Relaxed structures from a DFT study of a vacancy of O at the 180° domain wall on (100) in polar orthorhombic (Pca21) Hf0.5Zr0.5O2

They can include metastable forms and reference structures, such as a clean host or a free molecule. Learned potentials proposed many of the starting structures, and made any amorphous part.

The defect with the wall at one place (Hf32O127Zr32, charge +2), relaxed in r2SCAN+rVV10:
191
Lattice="5.0629 5.039 0 -5.0629 5.039 0 0.1845 -0.3159 42.0486" pbc="T T T"
O -1.302 3.835 0.129
O 3.761 3.835 0.129
O -3.871 6.088 0.447
O 1.192 6.088 0.447
Hf -0.189 2.41 1.155
Hf -0.189 7.449 1.155
Zr -2.676 4.772 1.455
Zr 2.387 4.773 1.455
O -1.015 5.86 2.135
O 4.048 5.86 2.135
O 1.119 3.388 2.469
O 1.119 8.427 2.468
O -1.404 3.425 2.748
O -1.404 8.464 2.748
O -3.475 5.786 3.201
O 1.587 5.786 3.201
Hf -0.142 4.756 3.78
Hf -0.142 9.795 3.78
Zr 2.421 2.377 4.092
Zr 2.421 7.415 4.092
O -0.854 1.373 4.718
O -0.854 6.412 4.718
O 1.163 3.759 5.126
O 1.163 8.798 5.126
O -1.352 3.76 5.374
O 3.711 3.76 5.374
O -3.361 6.44 5.887
O 1.702 6.44 5.887
Hf -0.083 2.411 6.409
Hf -0.083 7.45 6.41
Zr -2.598 4.764 6.731
Zr 2.465 4.764 6.731
O -0.779 5.771 7.334
O 4.284 5.771 7.335
O 1.209 3.393 7.787
O 1.209 8.432 7.787
O -1.305 3.389 8.006
O -1.305 8.429 8.007
O -3.296 5.744 8.546
O 1.767 5.744 8.547
Hf -0.037 4.75 9.038
Hf -0.037 9.789 9.038
Zr 2.506 2.397 9.365
Zr 2.506 7.437 9.365
O -0.727 1.393 9.97
O -0.727 6.432 9.969
O -3.815 3.768 10.435
O 1.248 3.768 10.437
O -1.264 3.773 10.641
O 3.798 3.774 10.643
O -3.248 6.46 11.194
O 1.816 6.46 11.195
Hf 0.003 2.409 11.667
Hf 0.004 7.448 11.667
Zr -2.518 4.76 11.996
Zr 2.545 4.761 11.996
O -0.685 0.728 12.611
O -0.683 5.765 12.61
O 1.286 3.392 13.081
O 1.287 8.43 13.077
O -1.227 3.38 13.279
O -1.225 8.422 13.28
O -3.207 5.739 13.839
O 1.857 5.736 13.846
Hf 0.041 4.75 14.299
Hf 0.044 9.786 14.296
Zr 2.581 2.407 14.624
Zr 2.584 7.437 14.628
O -0.646 1.383 15.263
O -0.651 6.428 15.259
O -3.738 3.759 15.709
O 1.323 3.768 15.725
O -1.185 3.774 15.907
O 3.869 3.785 15.925
O -3.176 6.466 16.477
O 1.905 6.455 16.517
Hf 0.083 2.405 16.918
Hf 0.079 7.443 16.936
Zr -2.443 4.771 17.24
Zr 2.629 4.751 17.28
O -0.614 5.787 17.928
O -0.64 0.753 17.955
O 1.373 8.439 18.326
O 1.374 3.391 18.364
O -1.127 3.402 18.508
O -1.13 8.41 18.541
O -3.14 5.689 19.118
O 1.919 5.733 19.273
Hf 0.107 4.744 19.613
Hf 0.115 9.741 19.595
Zr -2.321 2.442 19.8
Zr -2.422 7.424 19.866
O -0.693 1.326 20.603
O -0.574 6.352 20.644
O 1.369 3.715 20.99
O 1.388 8.53 21.002
O 3.932 3.732 21.119
O -1.141 3.74 21.192
O -3.168 6.397 21.617
Hf 0.137 2.284 22.323
Hf 0.008 7.384 22.336
Zr 2.656 4.643 22.486
Zr -2.454 4.726 22.499
O 1.712 6.371 22.964
O 4.271 5.706 23.12
O -0.848 5.781 23.357
O 1.192 8.688 23.614
O 1.235 3.696 23.656
O -1.29 8.345 23.731
O -1.283 3.256 23.773
O 1.359 1.093 24.017
Zr 2.382 7.329 24.923
Zr 2.505 2.35 25.038
Hf 5.083 4.83 24.954
Hf -0.152 4.597 25.054
O 3.259 5.633 25.499
O -1.734 5.685 25.744
O 1.247 3.439 26.232
O 1.279 8.516 26.157
O -1.255 3.335 26.342
O 0.864 5.995 26.33
O -1.206 8.465 26.386
O 0.778 0.841 26.644
Zr 2.597 4.751 27.424
Zr -2.514 4.753 27.465
Hf 0.07 7.444 27.704
Hf 0.068 2.397 27.77
O -1.713 6.448 28.219
O 3.324 6.449 28.176
O -3.762 3.731 28.776
O 1.33 3.764 28.773
O -1.197 3.748 28.968
O 3.881 3.758 28.959
O 0.839 6.33 29.293
O 0.837 1.327 29.377
Zr -2.448 2.367 30.049
Zr 2.642 2.386 30.052
Hf 0.108 4.724 30.379
Hf 0.106 9.763 30.383
O -1.685 5.731 30.846
O 3.37 5.724 30.832
O 1.369 3.358 31.393
O 1.368 8.392 31.386
O -1.142 3.371 31.595
O -1.139 8.414 31.599
O 0.847 0.711 32.048
O 0.859 5.77 32.02
Zr -2.393 4.74 32.682
Zr 2.667 4.74 32.685
Hf 0.147 2.384 33.008
Hf 0.147 7.425 33.013
O -1.649 6.427 33.486
O 3.41 6.429 33.482
O -3.65 3.749 34.024
O 1.412 3.752 34.022
O -1.1 3.74 34.243
O 3.963 3.74 34.244
O 0.893 1.362 34.687
O 0.896 6.395 34.68
Zr -2.355 2.374 35.319
Zr 2.707 2.373 35.32
Hf 0.191 4.726 35.639
Hf 0.191 9.767 35.638
O -1.592 5.737 36.141
O 3.47 5.736 36.14
O 1.458 3.375 36.657
O 1.458 8.413 36.656
O -1.056 3.38 36.904
O -1.056 8.42 36.904
O 0.965 0.729 37.304
O 0.965 5.769 37.301
Zr -2.314 4.76 37.959
Zr 2.749 4.76 37.959
Hf 0.248 2.378 38.268
Hf 0.248 7.417 38.268
O -1.481 1.352 38.823
O -1.481 6.39 38.823
O -3.553 3.712 39.283
O 1.51 3.712 39.283
O -1.012 3.746 39.563
O 4.051 3.747 39.563
O 1.126 1.271 39.885
O 1.126 6.31 39.884
Zr -2.283 2.365 40.595
Zr 2.78 2.365 40.595
Hf -4.766 4.729 40.893
Hf 0.297 4.729 40.893
O -1.08 1.054 41.574
O -1.08 6.093 41.574
O 1.409 3.302 41.903
O 1.409 8.341 41.903

The defect with the wall at one place (Hf32O127Zr32, charge +2), relaxed in r2SCAN+rVV10:
191
Lattice="5.0629 5.039 0 -5.0629 5.039 0 0.1845 -0.3159 42.0486" pbc="T T T"
O -1.278 3.88 0.129
O 3.785 3.88 0.13
O -3.851 6.132 0.458
O 1.212 6.132 0.458
Hf -0.17 2.457 1.15
Hf -0.17 7.496 1.15
Zr -2.66 4.818 1.448
Zr 2.403 4.818 1.449
O -1.008 5.915 2.131
O 4.055 5.915 2.131
O 1.12 3.451 2.476
O 1.12 8.49 2.476
O -1.401 3.48 2.745
O -1.401 8.519 2.745
O -3.472 5.848 3.202
O 1.591 5.848 3.202
Hf -0.154 4.835 3.768
Hf -0.154 9.874 3.768
Zr 2.399 2.456 4.08
Zr 2.399 7.495 4.079
O -0.87 1.455 4.707
O -0.87 6.494 4.707
O 1.137 3.844 5.128
O 1.137 8.883 5.127
O -1.382 3.849 5.361
O 3.681 3.849 5.362
O -3.391 6.533 5.881
O 1.672 6.533 5.882
Hf -0.122 2.502 6.39
Hf -0.121 7.54 6.39
Zr -2.642 4.849 6.71
Zr 2.421 4.849 6.71
O -0.828 0.828 7.316
O -0.828 5.866 7.315
O 1.153 3.493 7.782
O 1.153 8.533 7.78
O -1.36 3.486 7.987
O -1.36 8.525 7.989
O -3.35 5.844 8.532
O 1.713 5.843 8.532
Hf -0.104 4.864 9.011
Hf 4.959 4.864 9.012
Zr 2.432 2.51 9.338
Zr 2.432 7.549 9.336
O -0.797 1.51 9.945
O -0.796 6.55 9.944
O -3.894 3.887 10.419
O 1.169 3.889 10.424
O -1.348 3.898 10.613
O 3.715 3.897 10.618
O -3.331 6.589 11.175
O 1.733 6.588 11.176
Hf -0.087 2.536 11.634
Hf -0.085 7.574 11.633
Zr -2.614 4.881 11.96
Zr 2.448 4.882 11.962
O -0.785 0.86 12.58
O -0.784 5.897 12.576
O 1.178 3.527 13.065
O 1.179 8.568 13.053
O -1.334 3.51 13.243
O -1.332 8.557 13.253
O -3.311 5.877 13.814
O 1.75 5.869 13.818
Hf -0.079 4.899 14.258
Hf 4.991 4.897 14.258
Zr 2.457 2.557 14.586
Zr 2.459 7.583 14.585
O -0.766 1.533 15.229
O -0.769 6.585 15.215
O -3.868 3.912 15.671
O 1.192 3.931 15.71
O -1.321 3.936 15.851
O 3.737 3.94 15.9
O 1.752 1.598 16.447
O 1.777 6.621 16.483
Hf -0.059 2.569 16.872
Hf -0.06 7.605 16.89
Zr -2.589 4.934 17.176
Zr 2.474 4.899 17.247
O -0.783 0.922 17.929
O -0.777 5.958 17.861
O 1.205 8.63 18.274
O 1.215 3.537 18.361
O -1.279 3.58 18.425
O 3.77 3.554 18.538
O -3.287 5.85 19.101
O 1.734 5.909 19.166
Hf -0.07 4.949 19.547
Hf 5.02 4.889 19.561
Zr -2.495 2.609 19.68
Zr 2.476 2.556 19.861
O -0.948 1.473 20.549
O -0.741 6.579 20.539
O 1.216 3.997 21.004
O 1.231 8.605 20.972
O -1.324 3.927 21.067
O 3.767 3.908 21.156
O 1.611 1.535 21.589
Hf -0.121 2.58 22.186
Hf -0.182 7.629 22.308
Zr -2.661 4.913 22.471
Zr 2.486 4.791 22.566
O -0.89 0.92 23.099
O -0.958 5.95 23.071
O 1.105 8.686 23.537
O 1.153 3.564 23.592
O -1.379 3.577 23.708
O 3.67 3.58 23.758
O 1.5 6.167 23.765
O -3.412 5.957 24.202
Hf -0.159 4.956 24.797
Hf 4.969 5.013 24.864
Zr -2.689 2.602 25.11
Zr 2.372 2.544 25.195
O -0.953 1.59 25.681
O -0.906 6.612 25.675
O -3.91 3.951 26.148
O 1.14 3.987 26.13
O -1.389 3.994 26.334
O 3.701 3.965 26.384
O 1.52 6.516 26.628
O 1.465 1.506 26.751
Hf -0.127 2.68 27.445
Hf -0.083 7.667 27.444
Zr -2.681 4.983 27.78
Zr 2.403 4.977 27.762
O -1.302 6.376 28.349
O -1.297 1.345 28.357
O 1.302 3.514 28.752
O 1.308 8.543 28.753
O -1.198 3.796 28.996
O 3.876 3.783 29.004
O 1.327 6.012 29.299
O -3.71 5.989 29.35
Zr -2.296 2.322 30.079
Zr -2.29 7.364 30.08
Hf 0.223 4.67 30.392
Hf 0.215 9.701 30.397
O 3.613 5.751 30.947
O -1.435 5.759 30.954
O 1.497 3.333 31.388
O 1.497 8.37 31.389
O -1.015 3.346 31.63
O -1.017 8.385 31.642
O 1.022 0.706 32.046
O 1.033 5.754 32.029
Zr -2.267 4.724 32.702
Zr 2.796 4.724 32.706
Hf 0.265 2.345 33.019
Hf 0.265 7.383 33.021
O -1.516 6.396 33.542
O 3.546 6.398 33.54
O -3.544 3.721 34.03
O 1.518 3.722 34.029
O -0.992 3.722 34.266
O 4.072 3.72 34.27
O 1.014 1.335 34.703
O 1.017 6.369 34.698
Zr -2.255 2.37 35.333
Zr -2.256 7.408 35.334
Hf -4.781 4.719 35.646
Hf 0.282 4.718 35.646
O -1.495 5.734 36.17
O 3.567 5.734 36.169
O 1.541 3.376 36.669
O 1.541 8.414 36.669
O -0.977 3.378 36.917
O -0.977 8.418 36.918
O 1.043 0.734 37.324
O 1.042 5.774 37.323
Zr -2.236 4.767 37.963
Zr 2.826 4.768 37.963
Hf 0.316 2.384 38.271
Hf 0.315 7.423 38.271
O -1.423 1.37 38.842
O -1.423 6.408 38.842
O -3.501 3.737 39.291
O 1.562 3.738 39.291
O -0.959 3.769 39.566
O 4.104 3.769 39.566
O 1.174 1.301 39.905
O 1.175 6.34 39.904
Zr -2.24 2.402 40.593
Zr 2.823 2.403 40.593
Hf -4.731 4.764 40.89
Hf 0.332 4.764 40.89
O -1.046 1.09 41.581
O -1.046 6.129 41.581
O 1.439 3.341 41.91
O 1.439 8.38 41.91
